Relaxed structures from a DFT study of Si on Se's site in free-standing monolayer InSe

They can include metastable forms and reference structures, such as a clean host or a free molecule. Learned potentials proposed many of the starting structures, and made any amorphous part.

A slab (In72Se71Si, charge +1, net moment 1 μB), relaxed in r2SCAN+rVV10:
144
Lattice="24.0428 0 0 -12.0214 20.8217 0 0 0 21" pbc="T T F"
Se 4.082 2.297 7.758
Se 8.054 2.307 7.817
Se 12.043 2.309 7.837
Se 6.032 5.796 7.813
Se 10.037 5.787 7.821
Se 14.037 5.782 7.846
Se 2.026 5.856 7.757
Se 0.001 9.268 7.849
Se 4.02 9.291 7.817
Se 8.026 9.268 7.82
Se 12.033 9.259 7.834
Se 2.006 12.738 7.843
Se 6.016 12.744 7.835
Se 10.023 12.733 7.843
Se 14.031 12.728 7.849
Se -5.998 19.658 7.848
Se -1.99 19.66 7.843
Se 0.068 2.344 7.926
Se 16.041 2.307 7.865
Se 18.036 5.784 7.868
Se -4.003 9.257 7.854
Se 16.037 9.256 7.851
Se -6.005 12.726 7.852
Se -2.002 12.725 7.856
Se -8.008 16.194 7.851
Se -4.005 16.195 7.855
Se 0.004 16.197 7.851
Se 4.013 16.203 7.862
Se 8.014 16.206 7.862
Se 12.023 16.196 7.864
Se -10.007 19.663 7.94
Se 2.015 19.666 7.863
Se 6.014 19.667 7.885
Se 20.044 2.303 7.968
Se -1.996 5.79 7.958
Se 10.012 19.673 7.952
In 2.171 3.566 9.038
In 0.015 0.017 9.141
In 4.063 0.036 9.124
In 8.036 0.004 9.113
In 12.025 0.002 9.126
In -1.965 3.463 9.141
In 6.058 3.477 9.076
In 10.042 3.478 9.103
In 14.025 3.473 9.126
In 12.028 6.947 9.11
In 0.066 6.973 9.129
In 4.038 6.977 9.075
In 8.038 6.954 9.091
In 16.019 6.951 9.133
In -6.011 10.418 9.13
In -2.003 10.419 9.136
In 2.018 10.428 9.114
In 6.029 10.428 9.102
In 10.027 10.412 9.109
In 14.028 10.412 9.121
In -8.008 13.876 9.128
In -4.003 13.883 9.133
In 0.003 13.886 9.128
In 4.012 13.883 9.126
In 8.017 13.878 9.124
In 12.026 13.868 9.129
In -6.003 17.347 9.133
In 2.002 17.35 9.136
In -1.998 17.351 9.128
In 16.02 0 9.155
In 17.993 3.493 9.166
In 19.999 6.975 9.159
In 6.007 17.343 9.154
In 10.019 17.308 9.159
In 14.038 17.304 9.153
In 7.977 20.793 9.211
In 2.196 3.587 11.827
In 4.03 0.026 11.905
In 8.023 0.004 11.9
In 12.011 0 11.912
In 6.067 3.483 11.864
In 10.031 3.478 11.888
In 13.997 3.474 11.913
In 17.928 3.498 11.945
In 12.019 6.947 11.896
In 0.038 6.953 11.91
In 4.047 6.985 11.863
In 8.036 6.953 11.876
In 16.004 6.956 11.92
In 19.971 6.994 11.939
In -6.017 10.423 11.918
In -2.006 10.416 11.922
In 2.012 10.418 11.901
In 6.025 10.419 11.887
In 10.023 10.406 11.895
In 14.023 10.41 11.907
In -8.008 13.87 11.915
In -4.004 13.884 11.918
In -0.001 13.882 11.913
In 4.003 13.873 11.912
In 8.005 13.855 11.91
In 12.023 13.853 11.916
In -6.008 17.348 11.919
In 1.992 17.345 11.921
In 5.994 17.33 11.941
In 9.99 17.251 11.939
In 14.038 17.274 11.933
In -2.004 17.351 11.913
In 3.981 20.817 11.943
In 21.865 3.507 12.025
In 11.961 20.646 12.015
In 7.962 20.786 11.984
Si 0.058 2.34 12.451
Se 6.026 5.793 13.138
Se 4.072 2.34 13.175
Se 8.035 2.32 13.169
Se 12.008 2.313 13.189
Se 15.974 2.307 13.227
Se 19.921 2.305 13.238
Se -2.022 5.835 13.175
Se 2.062 5.832 13.179
Se 10.019 5.787 13.168
Se 14.011 5.787 13.188
Se 18.004 5.8 13.223
Se -4.015 9.285 13.22
Se 0.008 9.254 13.185
Se 4.024 9.271 13.169
Se 8.019 9.254 13.167
Se 12.022 9.254 13.18
Se 16.025 9.264 13.194
Se -6.007 12.728 13.198
Se -2.001 12.726 13.194
Se 2 12.72 13.188
Se 6.005 12.713 13.188
Se 10.015 12.711 13.186
Se 14.031 12.718 13.192
Se 7.983 16.15 13.222
Se -7.994 16.174 13.215
Se -4.006 16.197 13.193
Se -0.009 16.19 13.196
Se 3.989 16.179 13.202
Se 12.022 16.163 13.216
Se -9.985 19.624 13.175
Se 5.967 19.639 13.243
Se 9.954 19.566 13.242
Se -6.01 19.673 13.181
Se -2.011 19.664 13.187
Se 1.981 19.656 13.202

A slab (In72Se71Si), relaxed in HSE06:
144
Lattice="24.2335 0 0 -12.1167 20.9868 0 0 0 21" pbc="T T F"
Se 8.079 2.329 7.826
Se 12.117 2.328 7.817
Se 16.154 2.329 7.827
Se 6.055 5.827 7.832
Se 10.097 5.829 7.815
Se 14.137 5.829 7.815
Se 18.179 5.828 7.833
Se -4.037 9.33 7.827
Se 4.038 9.331 7.826
Se 8.077 9.327 7.815
Se 12.117 9.328 7.809
Se 16.157 9.327 7.815
Se -6.055 12.827 7.818
Se -2.018 12.824 7.83
Se 2.018 12.824 7.831
Se 6.055 12.827 7.818
Se 10.097 12.827 7.815
Se 14.137 12.827 7.815
Se -8.075 16.323 7.827
Se -4.04 16.325 7.831
Se 0 16.323 7.828
Se 4.04 16.325 7.831
Se 8.075 16.323 7.828
Se 12.117 16.327 7.833
Se -2.022 19.821 7.83
Se 2.022 19.821 7.831
Se 4.039 2.329 7.858
Se 20.195 2.329 7.86
Se -2.017 5.831 7.858
Se 2.017 5.832 7.857
Se 0 9.318 7.853
Se -10.097 19.823 7.862
Se -6.067 19.826 7.853
Se 6.068 19.826 7.854
Se 10.096 19.823 7.862
Se 0 2.333 7.986
In 4.035 0.002 9.119
In 8.08 0.002 9.09
In 12.117 0.001 9.08
In 16.153 0.003 9.09
In 20.198 0.003 9.12
In 6.068 3.497 9.089
In 10.101 3.498 9.071
In 14.133 3.499 9.071
In 18.166 3.498 9.09
In -4.043 7.004 9.089
In 0 6.991 9.118
In 4.043 7.004 9.089
In 8.08 6.997 9.072
In 12.117 6.997 9.065
In 16.153 6.997 9.072
In -6.061 10.496 9.072
In -2.023 10.495 9.09
In 2.023 10.495 9.09
In 6.061 10.496 9.072
In 10.098 10.493 9.065
In 14.135 10.493 9.065
In -8.076 13.988 9.072
In -4.039 13.991 9.08
In 0 13.992 9.083
In 4.039 13.991 9.08
In 8.077 13.988 9.073
In 12.117 13.988 9.073
In -10.093 17.481 9.091
In -6.059 17.486 9.09
In -2.019 17.489 9.083
In 2.019 17.489 9.083
In 6.059 17.486 9.091
In 10.093 17.481 9.091
In 2.063 3.524 9.164
In 22.172 3.523 9.167
In 12.116 20.942 9.17
In 4.04 0 11.919
In 8.087 0.002 11.889
In 12.117 0 11.879
In 16.147 0.001 11.889
In 20.195 0.001 11.92
In 6.107 3.505 11.886
In 10.111 3.5 11.87
In 14.122 3.5 11.87
In 18.127 3.505 11.887
In 0 6.995 11.918
In 4.069 7.033 11.886
In 8.089 7.002 11.871
In 12.117 6.999 11.864
In 16.144 7.002 11.871
In 20.164 7.033 11.886
In -2.025 10.5 11.889
In 2.025 10.5 11.889
In 6.068 10.504 11.87
In 10.1 10.491 11.864
In 14.133 10.492 11.864
In 18.166 10.504 11.87
In -4.039 13.991 11.88
In 0 13.994 11.882
In 4.039 13.991 11.88
In 8.073 13.978 11.871
In 12.117 13.978 11.872
In 16.161 13.977 11.871
In 10.08 17.443 11.888
In 14.154 17.443 11.888
In -6.055 17.481 11.889
In -2.017 17.488 11.882
In 2.017 17.488 11.882
In 6.056 17.481 11.89
In 2.136 3.565 12
In 22.097 3.565 12.003
In 12.117 20.852 12.008
Si 0 2.332 12.636
Se 8.114 2.332 13.144
Se 12.117 2.332 13.133
Se 16.119 2.332 13.144
Se 6.077 5.841 13.135
Se 10.105 5.832 13.123
Se 14.129 5.833 13.124
Se 18.156 5.841 13.135
Se 0 9.343 13.144
Se 8.084 9.332 13.124
Se 12.117 9.327 13.121
Se 16.149 9.332 13.124
Se -4.057 9.358 13.144
Se 4.058 9.358 13.144
Se -6.058 12.825 13.133
Se -2.019 12.832 13.138
Se 2.019 12.832 13.138
Se 6.058 12.825 13.134
Se 10.096 12.817 13.124
Se 14.138 12.817 13.124
Se -8.06 16.291 13.145
Se -4.032 16.319 13.138
Se 0 16.323 13.138
Se 4.033 16.32 13.138
Se 8.06 16.291 13.145
Se 12.117 16.3 13.137
Se -6.044 19.813 13.145
Se -2.013 19.817 13.138
Se 2.013 19.817 13.138
Se 6.044 19.813 13.145
Se 4.135 2.33 13.189
Se 20.098 2.33 13.19
Se -2.066 5.915 13.189
Se 2.066 5.914 13.189
Se -10.045 19.737 13.19
Se 10.046 19.737 13.191

A slab (In72Se71Si, charge -1, net moment 1 μB), relaxed in r2SCAN+rVV10:
144
Lattice="24.0428 0 0 -12.0214 20.8217 0 0 0 21" pbc="T T F"
Se 8.007 2.311 7.801
Se 12.02 2.31 7.789
Se 16.032 2.311 7.801
Se 5.998 5.777 7.811
Se 10.013 5.782 7.785
Se 14.027 5.782 7.786
Se 18.042 5.777 7.811
Se -0.001 9.232 7.837
Se -4.005 9.25 7.8
Se 4.001 9.25 7.801
Se 8.01 9.251 7.785
Se 12.02 9.254 7.778
Se 16.029 9.251 7.785
Se -6.01 12.726 7.788
Se -2.004 12.719 7.803
Se 2 12.719 7.802
Se 6.006 12.725 7.789
Se 10.017 12.727 7.785
Se 14.023 12.727 7.785
Se -8.017 16.2 7.8
Se -4.012 16.198 7.803
Se -0.002 16.194 7.802
Se 4.009 16.198 7.803
Se 8.013 16.2 7.801
Se 12.019 16.207 7.811
Se -6.031 19.676 7.836
Se -2.01 19.666 7.803
Se 2.007 19.666 7.804
Se 6.028 19.676 7.838
Se 3.981 2.316 7.852
Se 20.059 2.316 7.855
Se -1.995 5.761 7.852
Se 1.992 5.761 7.851
Se -10.034 19.685 7.853
Se 10.03 19.684 7.851
Se -0.002 2.314 8.046
In 3.982 0.013 9.137
In 8.007 0.003 9.087
In 12.019 0 9.072
In 16.032 0.004 9.088
In 20.057 0.012 9.138
In 5.996 3.459 9.092
In 10.014 3.468 9.063
In 14.026 3.468 9.064
In 18.042 3.459 9.091
In -3.993 6.934 9.091
In -0.001 6.913 9.137
In 3.989 6.934 9.091
In 8.006 6.936 9.065
In 12.02 6.939 9.054
In 16.034 6.936 9.065
In -6.009 10.409 9.062
In -2.006 10.403 9.086
In 2.003 10.404 9.087
In 6.006 10.409 9.063
In 10.015 10.411 9.054
In 14.025 10.411 9.054
In -8.015 13.884 9.062
In -4.009 13.881 9.071
In -0.002 13.878 9.076
In 4.005 13.881 9.071
In 8.012 13.884 9.063
In 12.02 13.889 9.065
In -10.017 17.367 9.091
In -6.019 17.354 9.086
In -2.007 17.352 9.076
In 2.004 17.352 9.076
In 6.015 17.354 9.087
In 10.013 17.367 9.091
In 2.043 3.494 9.272
In 21.997 3.494 9.276
In 12.018 20.775 9.273
In 10.024 3.47 11.846
In 14.015 3.47 11.847
In 8.013 6.941 11.848
In 12.02 6.942 11.838
In 16.027 6.94 11.848
In -6.017 10.418 11.845
In 6.013 10.417 11.846
In 10.017 10.41 11.838
In 14.022 10.41 11.838
In -8.012 13.874 11.845
In 8.009 13.874 11.846
In 12.019 13.88 11.848
In 3.991 0.009 11.928
In 8.016 0.004 11.871
In 12.02 0 11.857
In 16.024 0.004 11.872
In 20.05 0.008 11.929
In 6.027 3.464 11.874
In 18.011 3.464 11.874
In -0.001 6.922 11.928
In -4.013 6.959 11.873
In 4.009 6.958 11.873
In -2.011 10.411 11.871
In 2.007 10.412 11.871
In -4.009 13.881 11.856
In -0.002 13.88 11.86
In 4.005 13.881 11.856
In -10.005 17.338 11.873
In -6.015 17.346 11.871
In 6.011 17.346 11.872
In 10.002 17.339 11.874
In -2.006 17.351 11.86
In 2.002 17.351 11.86
In -0.002 0.012 12.084
In -1.994 3.465 12.086
In 1.991 3.464 12.083
Se 8.05 2.316 13.143
Se 12.019 2.314 13.128
Se 15.988 2.316 13.145
Se 6.025 5.793 13.134
Se 10.023 5.787 13.119
Se 14.016 5.787 13.119
Se 18.014 5.793 13.135
Se -4.031 9.285 13.143
Se -0.001 9.281 13.148
Se 4.027 9.285 13.143
Se 8.02 9.258 13.119
Se 12.02 9.254 13.115
Se 16.02 9.258 13.118
Se -6.013 12.724 13.127
Se -2.006 12.733 13.136
Se 2.003 12.734 13.137
Se 6.01 12.723 13.128
Se 10.016 12.716 13.119
Se 14.024 12.717 13.118
Se -8 16.16 13.143
Se -4.002 16.189 13.136
Se -0.002 16.194 13.133
Se 3.998 16.189 13.137
Se 7.996 16.16 13.143
Se 12.019 16.175 13.134
Se -5.989 19.651 13.149
Se -1.997 19.661 13.137
Se 1.993 19.661 13.137
Se 5.986 19.651 13.15
Si -0.001 2.313 13.155
Se 4.111 2.306 13.22
Se 19.927 2.305 13.22
Se -2.052 5.881 13.22
Se 2.048 5.879 13.221
Se -9.96 19.576 13.219
Se 9.956 19.576 13.222

A slab (In72Se71Si, charge -1, net moment 1 μB), relaxed in r2SCAN+rVV10:
144
Lattice="24.0428 0 0 -12.0214 20.8217 0 0 0 21" pbc="T T F"
Se -2.043 5.92 7.33
Se 2.045 5.92 7.33
Se 4.078 2.24 7.51
Se 19.966 2.24 7.509
Se 0.001 2.453 7.52
Se 0.001 9.328 7.517
Se 8.039 2.302 7.597
Se 12.022 2.31 7.602
Se 16.006 2.302 7.597
Se 6.029 5.786 7.564
Se 10.028 5.791 7.592
Se 14.017 5.791 7.592
Se 18.015 5.786 7.564
Se -4.044 9.319 7.551
Se 4.046 9.319 7.551
Se 8.035 9.286 7.605
Se 12.022 9.283 7.626
Se 16.01 9.286 7.605
Se -6.048 12.785 7.644
Se -2.019 12.775 7.597
Se 2.021 12.775 7.597
Se 6.05 12.785 7.644
Se 0.001 16.218 7.634
Se -2.011 19.662 7.629
Se 2.013 19.662 7.629
Se 10.041 12.778 7.691
Se 14.004 12.778 7.69
Se -4.044 16.228 7.67
Se 4.047 16.228 7.671
Se -6.058 19.674 7.716
Se 6.06 19.673 7.716
Se -8.09 16.289 7.777
Se 8.092 16.288 7.776
Se 12.023 16.278 7.807
Se -10.171 19.816 8.017
Se 10.173 19.816 8.017
In 2.109 3.627 8.668
In 21.935 3.627 8.668
In 0.001 6.938 8.668
In 5.998 3.455 8.83
In 18.047 3.455 8.829
In -3.984 6.967 8.77
In 3.986 6.967 8.77
In -2.011 10.432 8.821
In 2.013 10.433 8.821
In 8.011 0.009 8.911
In 12.022 0.002 8.889
In 16.034 0.009 8.91
In 10.021 3.475 8.872
In 14.023 3.475 8.873
In 8.015 6.951 8.852
In 12.022 6.952 8.876
In 16.03 6.951 8.852
In -6.025 10.444 8.876
In 6.027 10.444 8.876
In 10.022 10.435 8.912
In 14.022 10.435 8.912
In -4.017 13.902 8.914
In 0.001 13.893 8.883
In 4.019 13.901 8.914
In -2.01 17.36 8.918
In 2.012 17.36 8.918
In 4.01 0.074 9.043
In 20.034 0.075 9.043
In -8.033 13.93 8.967
In 8.035 13.93 8.967
In 12.023 13.933 9.008
In -6.024 17.378 9.005
In 6.027 17.378 9.006
In -10.059 17.438 9.149
In 10.061 17.438 9.147
In 0.001 0.467 9.307
In 2.018 3.339 11.43
In 22.026 3.338 11.43
In 0.001 6.841 11.466
Si 0.001 1.724 11.628
In 5.997 3.439 11.619
In 18.047 3.439 11.618
In -3.945 6.863 11.559
In 3.947 6.863 11.559
In 8.003 6.93 11.634
In 16.042 6.929 11.634
In -1.996 10.369 11.603
In 1.997 10.369 11.603
In 10.018 3.467 11.655
In 14.027 3.467 11.655
In 12.022 6.935 11.66
In -5.985 10.369 11.659
In 5.987 10.369 11.659
In 10.012 10.399 11.696
In 14.032 10.398 11.696
In -7.989 13.846 11.747
In 7.99 13.847 11.747
In -3.994 13.856 11.698
In 0.001 13.854 11.667
In 3.997 13.856 11.698
In -2 17.339 11.703
In 2.002 17.339 11.703
In -3.995 20.815 11.694
In 0.001 20.816 11.674
In 3.996 20.815 11.694
In 12.023 13.877 11.795
In -6.004 17.342 11.788
In 6.007 17.343 11.789
In -8.041 20.812 11.839
In 8.043 20.812 11.838
In 10.017 17.33 11.925
In 14.028 17.331 11.927
Se -1.946 5.651 12.775
Se 1.948 5.651 12.776
Se 0.001 9.142 12.808
Se 8.016 2.327 12.932
Se 12.022 2.317 12.936
Se 16.028 2.327 12.932
Se 3.994 2.38 12.944
Se 20.051 2.38 12.944
Se 5.978 5.775 12.859
Se 10.009 5.784 12.924
Se 14.036 5.784 12.924
Se 18.067 5.774 12.859
Se -3.971 9.172 12.874
Se 3.973 9.172 12.874
Se 7.998 9.226 12.938
Se 16.047 9.226 12.938
Se -1.986 12.66 12.929
Se 1.988 12.661 12.929
Se 12.022 9.234 12.958
Se -5.971 12.658 12.975
Se 5.973 12.658 12.975
Se 10.002 12.683 13.015
Se 14.043 12.682 13.016
Se -3.971 16.157 13
Se 0.001 16.16 12.962
Se 3.974 16.157 12.999
Se -5.945 19.669 13.029
Se -1.984 19.659 12.967
Se 1.987 19.659 12.967
Se 5.947 19.67 13.029
Se -7.953 16.11 13.077
Se 7.955 16.11 13.078
Se 12.022 16.13 13.17
Se -9.759 19.502 13.347
Se 9.761 19.502 13.345
In 0.001 0.161 13.67

A slab (In72Se71Si, charge -2), relaxed in r2SCAN+rVV10:
144
Lattice="24.0428 0 0 -12.0214 20.8217 0 0 0 21" pbc="T T F"
Se 8.001 2.312 7.539
Se 12.021 2.312 7.524
Se 16.04 2.312 7.537
Se 5.993 5.773 7.544
Se 10.012 5.782 7.521
Se 14.03 5.782 7.521
Se 18.049 5.773 7.545
Se -4.001 9.242 7.539
Se 3.999 9.242 7.539
Se 8.01 9.249 7.521
Se 16.033 9.25 7.521
Se 12.021 9.254 7.513
Se -6.01 12.724 7.523
Se -2.003 12.717 7.536
Se 2.002 12.717 7.536
Se 6.009 12.724 7.524
Se 10.019 12.73 7.521
Se 14.023 12.73 7.521
Se -8.02 16.206 7.539
Se -4.014 16.199 7.537
Se -0.001 16.194 7.534
Se 4.012 16.198 7.536
Se 8.019 16.205 7.537
Se 12.021 16.214 7.545
Se -2.011 19.667 7.537
Se 2.009 19.667 7.536
Se 3.959 2.32 7.612
Se 20.081 2.32 7.608
Se -1.986 5.741 7.607
Se 1.985 5.738 7.609
Se 0 9.229 7.568
Se -10.045 19.7 7.606
Se -6.033 19.677 7.567
Se 6.031 19.677 7.57
Se 10.043 19.7 7.603
Se -0.001 2.314 7.761
In 7.998 0.003 8.822
In 12.021 0 8.803
In 16.042 0.004 8.821
In 5.975 3.453 8.833
In 10.007 3.463 8.797
In 14.035 3.464 8.797
In 18.066 3.452 8.832
In -3.974 6.916 8.833
In 3.974 6.916 8.832
In 7.994 6.929 8.798
In 12.021 6.936 8.787
In 16.048 6.929 8.799
In -6.001 10.405 8.797
In -2 10.395 8.821
In 1.999 10.395 8.821
In 6 10.404 8.797
In 10.013 10.413 8.787
In 14.029 10.413 8.787
In -8.014 13.893 8.797
In -4.008 13.88 8.803
In -0.001 13.876 8.807
In 4.007 13.881 8.802
In 8.014 13.893 8.797
In 12.021 13.903 8.799
In -10.021 17.391 8.833
In -6.022 17.363 8.821
In -2.008 17.353 8.807
In 2.007 17.353 8.807
In 6.021 17.361 8.821
In 10.02 17.391 8.832
In 3.976 0.016 8.886
In 20.067 0.017 8.885
In -0.001 6.905 8.885
In -2.005 3.471 9.096
In 2.001 3.47 9.102
In 12.019 20.819 9.088
In 8.008 0.005 11.607
In 12.021 0.001 11.587
In 16.032 0.005 11.606
In 5.989 3.456 11.615
In 10.016 3.467 11.58
In 14.026 3.467 11.579
In 18.052 3.454 11.614
In -3.983 6.926 11.615
In 3.984 6.927 11.614
In 8.001 6.933 11.581
In 12.021 6.939 11.57
In 16.041 6.933 11.582
In -6.008 10.411 11.58
In -2.006 10.402 11.606
In 2.005 10.402 11.606
In 6.007 10.41 11.579
In 10.016 10.411 11.57
In 14.026 10.412 11.57
In -8.013 13.884 11.58
In -4.009 13.88 11.587
In 0 13.877 11.591
In 4.008 13.88 11.587
In 8.012 13.884 11.579
In 12.021 13.896 11.581
In -10.017 17.38 11.615
In -6.019 17.354 11.607
In -2.007 17.352 11.591
In 2.005 17.352 11.591
In 6.018 17.353 11.606
In 10.015 17.38 11.614
In 3.984 0.014 11.678
In 20.061 0.014 11.677
In 0 6.912 11.677
In 0 0.263 11.918
In -1.778 3.338 11.928
In 1.775 3.335 11.936
Se 10.022 5.788 12.849
Se 14.019 5.787 12.848
Se 8.02 9.256 12.849
Se 12.021 9.254 12.844
Se 16.022 9.256 12.849
Se 10.018 12.718 12.849
Se 14.024 12.718 12.849
Se 8.044 2.318 12.874
Se 12.021 2.316 12.857
Se 15.998 2.318 12.875
Se 6.023 5.791 12.874
Se 18.02 5.789 12.872
Se -4.026 9.275 12.873
Se 0 9.288 12.891
Se 4.025 9.275 12.873
Se -6.014 12.722 12.857
Se -2.006 12.733 12.866
Se 2.006 12.733 12.866
Se 6.013 12.722 12.857
Se -8.005 16.167 12.873
Se -4.001 16.187 12.866
Se 0 16.194 12.862
Se 3.999 16.187 12.866
Se 8.004 16.167 12.874
Se 12.02 16.182 12.871
Se -5.98 19.647 12.893
Se 5.98 19.648 12.888
Se -1.994 19.662 12.866
Se 1.993 19.661 12.866
Se 4.088 2.304 12.954
Se 19.956 2.304 12.953
Se -2.034 5.855 12.953
Se 2.035 5.856 12.953
Se -9.973 19.604 12.953
Se 9.973 19.603 12.953
Si -0.005 2.306 13.487

A slab (In72Se71Si, charge +2), relaxed in HSE06:
144
Lattice="24.2335 0 0 -12.1167 20.9868 0 0 0 21" pbc="T T F"
Se 0.247 2.398 7.344
Se 2.12 6.022 7.465
Se 4.205 2.26 7.647
Se -2.048 6.092 7.616
Se 0.014 9.445 7.721
Se 8.158 2.313 7.826
Se 6.119 5.848 7.768
Se 18.118 5.826 7.835
Se -4.076 9.389 7.804
Se 4.094 9.425 7.777
Se -2.028 12.882 7.846
Se 2.048 12.904 7.845
Se 12.157 2.326 7.891
In -1.906 3.596 7.908
Se 10.129 5.834 7.851
Se 14.132 5.828 7.893
Se 8.109 9.367 7.853
Se 12.122 9.351 7.894
Se 16.134 9.355 7.884
Se -6.09 12.881 7.899
Se 6.1 12.899 7.903
Se 10.113 12.873 7.947
Se 14.12 12.869 7.944
Se -4.055 16.352 7.911
Se 0.02 16.361 7.901
Se -6.061 19.813 7.904
Se -1.992 19.821 7.893
Se 2.069 19.84 7.95
Se 16.193 2.329 7.96
Se -8.138 16.4 7.991
Se 4.086 16.378 7.95
Se 12.111 16.38 8.045
Se 20.176 2.29 8.147
Se 8.142 16.413 8.053
Se 6.135 19.872 8.071
Se -10.211 19.936 8.176
Se 10.169 19.917 8.179
In 2.279 3.713 8.693
In 0.148 7.089 8.856
In 4.093 7.065 8.948
In 6.128 3.504 9.006
In 20.093 7.075 9.036
In -2.019 10.535 9.044
In 2.053 10.554 9.034
In 8.102 0.005 9.125
In 10.131 3.508 9.119
In 8.11 7.02 9.078
In 12.11 7.014 9.139
In 16.112 7.035 9.138
In -6.084 10.541 9.122
In 6.097 10.54 9.106
In -4.042 14.015 9.145
In 0.008 14.016 9.12
In 12.129 0.005 9.166
In 4.099 0.067 9.151
In -0.031 0.433 9.152
In 14.132 3.509 9.17
In 18.087 3.613 9.241
In 10.105 10.511 9.156
In 14.121 10.517 9.165
In -8.095 14.029 9.196
In 4.059 14.021 9.16
In 8.1 14.017 9.217
In 12.117 14 9.24
In -6.054 17.505 9.199
In -2.013 17.498 9.159
In 2.03 17.501 9.192
In 16.16 0.014 9.255
In 6.065 17.5 9.277
In 14.112 17.519 9.324
In 10.148 17.505 9.371
In 8.115 20.901 9.451
Si -0.016 1.867 11.388
In 2.111 3.459 11.465
In 0.062 6.948 11.644
In 6.065 3.491 11.811
In 4.016 6.947 11.757
In 20.105 6.984 11.828
In -2.016 10.464 11.84
In 2.014 10.459 11.834
In 10.083 3.5 11.92
In 8.072 6.992 11.877
In 12.094 6.997 11.94
In 16.118 7.008 11.945
In 6.044 10.455 11.906
In 18.176 10.478 11.925
In -4.03 13.972 11.945
In -0.005 13.965 11.92
In -4.035 20.982 11.928
In 4.074 0.009 11.953
In 14.094 3.5 11.973
In 18.069 3.533 12.035
In 10.085 10.469 11.959
In 14.125 10.482 11.966
In 4.018 13.95 11.961
In 8.053 13.927 12.016
In 12.112 13.933 12.043
In 16.171 13.955 11.997
In -6.046 17.474 11.998
In -2.022 17.475 11.959
In 1.999 17.464 11.993
In -0.021 20.98 11.967
In 22.168 3.218 12.14
In 6.015 17.431 12.076
In 14.141 17.371 12.114
In 3.994 20.968 12.053
In 10.086 17.364 12.171
In 8.024 20.879 12.246
Se -1.992 5.696 12.829
Se 1.963 5.665 12.909
In 12.062 20.833 12.916
Se 3.948 2.407 13.028
Se -0.008 9.193 13.017
Se 8.035 2.345 13.145
Se 6.009 5.813 13.06
Se 3.995 9.237 13.079
Se -4.006 9.265 13.118
Se 12.08 2.333 13.214
Se 10.065 5.828 13.173
Se 14.119 5.838 13.208
Se 18.173 5.871 13.22
Se 8.049 9.292 13.176
Se 12.108 9.312 13.215
Se 16.166 9.323 13.2
Se 1.99 12.744 13.162
Se -6.028 12.781 13.213
Se -2.01 12.754 13.157
Se 6.016 12.754 13.22
Se -4.026 16.293 13.225
Se -0.021 16.278 13.214
Se -6.052 19.832 13.223
Se -2.041 19.813 13.21
Se 16.105 2.336 13.284
Se 20.092 2.312 13.347
Se 10.079 12.774 13.267
Se 14.155 12.789 13.261
Se 8.022 16.236 13.336
Se -8.025 16.269 13.298
Se 3.985 16.257 13.271
Se 1.971 19.798 13.261
Se 12.128 16.239 13.39
Se -9.931 19.712 13.426
Se 5.96 19.756 13.381
Se 9.927 19.621 13.656
